Relaxed structures: P63mc AlN(11-20) on Cm ScAl3N4(010) [wurtzite (11-20)]

2 cells of AlN(11-20) on 1 of ScAl3N4(010), with [1-100] along [001]; the film is strained by +4.1% and +1.7% in the plane and −1.3% along its normal. The learned potential PET-MAD placed the film on the substrate, for up to three pairs of terminations. DFT then relaxed up to 6 Å on each side of the interface, with the rest of the substrate held and the rest of the film rigid, and the same atoms of each slab alone.

The strained slab of P63mc AlN(11-20) alone (48 Al and 48 N atoms), relaxed in r2SCAN+rVV10:
96
Lattice="5.592 0 0 0.0003 10.1111 0 0 0 30.24" pbc="T T F"
N 2.811 1.886 6.761
N 4.576 4.414 6.76
N 2.811 6.941 6.761
N 4.576 9.469 6.76
Al 2.951 0.113 6.922
Al 4.436 2.641 6.922
Al 2.951 5.168 6.922
Al 4.436 7.696 6.922
Al 5.576 0.007 8.181
N 5.583 1.931 8.219
Al 1.81 2.535 8.181
N 1.803 4.459 8.218
Al 5.577 5.062 8.181
N 5.583 6.986 8.218
Al 1.81 7.59 8.181
N 1.803 9.514 8.218
Al 2.771 0.018 9.781
N 2.776 1.946 9.767
Al 4.615 2.546 9.781
N 4.61 4.474 9.767
Al 2.772 5.073 9.781
N 2.776 7.001 9.767
Al 4.615 7.601 9.781
N 4.61 9.53 9.767
Al 5.564 0.019 11.292
N 5.582 1.943 11.297
Al 1.821 2.546 11.293
N 1.804 4.471 11.296
Al 5.564 5.074 11.292
N 5.582 6.999 11.297
Al 1.822 7.602 11.293
N 1.804 9.526 11.296
Al 2.768 0.019 12.824
N 2.783 1.945 12.826
Al 4.617 2.547 12.825
N 4.602 4.473 12.824
Al 2.768 5.074 12.824
N 2.783 7 12.826
Al 4.618 7.603 12.825
N 4.602 9.529 12.824
Al 5.564 0.019 14.355
N 5.579 1.945 14.356
Al 1.821 2.547 14.356
N 1.806 4.473 14.355
Al 5.564 5.074 14.355
N 5.579 7 14.356
Al 1.822 7.603 14.356
N 1.806 9.529 14.355
Al 2.768 0.019 15.885
N 2.783 1.945 15.887
Al 4.617 2.547 15.887
N 4.602 4.473 15.885
Al 2.768 5.074 15.885
N 2.783 7 15.887
Al 4.618 7.603 15.887
N 4.602 9.529 15.885
Al 5.564 0.019 17.416
N 5.579 1.945 17.418
Al 1.821 2.547 17.417
N 1.806 4.473 17.416
Al 5.564 5.074 17.416
N 5.579 7 17.418
Al 1.822 7.603 17.417
N 1.806 9.529 17.416
Al 2.769 0.019 18.943
N 2.784 1.943 18.946
Al 4.615 2.546 18.943
N 4.599 4.47 18.944
Al 2.769 5.074 18.943
N 2.785 6.998 18.946
Al 4.615 7.602 18.943
N 4.6 9.526 18.944
Al 5.566 0.016 20.452
N 5.569 1.946 20.472
Al 1.816 2.544 20.453
N 1.815 4.474 20.471
Al 5.566 5.072 20.452
N 5.569 7.001 20.472
Al 1.816 7.6 20.453
N 1.815 9.529 20.471
N 2.784 1.931 22.025
N 4.598 4.458 22.023
N 2.785 6.986 22.025
N 4.598 9.514 22.023
Al 2.78 0.006 22.056
Al 4.603 2.534 22.056
Al 2.78 5.062 22.056
Al 4.603 7.589 22.056
Al 0.157 0.112 23.309
Al 1.632 2.641 23.31
Al 0.157 5.168 23.309
Al 1.632 7.696 23.31
N 0.012 1.882 23.472
N 1.778 4.41 23.472
N 0.012 6.938 23.472
N 1.778 9.465 23.472
